Relaxed surfaces of Ti5Ge4 (Pnma)

Miller indices refer to the conventional cell with roughly a = 6.7 Å, b = 12.8 Å, c = 6.8 Å. A slab's termination, or an adsorbate's site, needn't be the most stable one. Unless it was free, the lattice is the bulk crystal's, which may come from another functional.

A (010) slab with Cl added as an adsorbate (ClGe16Ti20), relaxed in r2SCAN with the first 24 atoms held:
37
Lattice="6.6513 0 0 0 6.7568 0 0 0 26.4801" pbc="T T F"
Ge 1.268 0.028 6.117
Ge 4.593 3.351 6.117
Ti 5.734 1.124 7.012
Ti 2.408 2.254 7.012
Ti 0.073 4.621 7.012
Ti 3.399 5.514 7.012
Ge 3.675 0.837 8.703
Ge 0.349 2.542 8.703
Ti 1.194 0.006 8.845
Ti 4.52 3.373 8.845
Ge 2.101 4.327 8.83
Ge 5.426 5.808 8.83
Ti 5.682 1.171 10.38
Ti 2.357 2.207 10.38
Ti 0.098 4.57 10.755
Ti 3.423 5.565 10.755
Ge 1.284 0.225 11.497
Ge 4.61 3.153 11.497
Ge 2.042 3.604 12.483
Ge 5.367 6.531 12.483
Ti 3.228 1.192 13.225
Ti 6.554 2.187 13.225
Ti 4.295 4.55 13.6
Ti 0.969 5.586 13.6
Ti 5.458 0.003 15.142
Ge 4.554 2.422 15.101
Ti 2.147 3.381 15.145
Ge 1.236 0.956 15.15
Ge 6.303 4.206 15.29
Ge 2.991 5.932 15.272
Ti 0.969 5.7 16.937
Ti 3.292 1.28 17.008
Ti 6.539 2.096 16.997
Ti 4.215 4.449 17
Ge 1.894 3.459 17.817
Ge 5.4 6.561 17.823
Cl 4.876 2.794 18.655
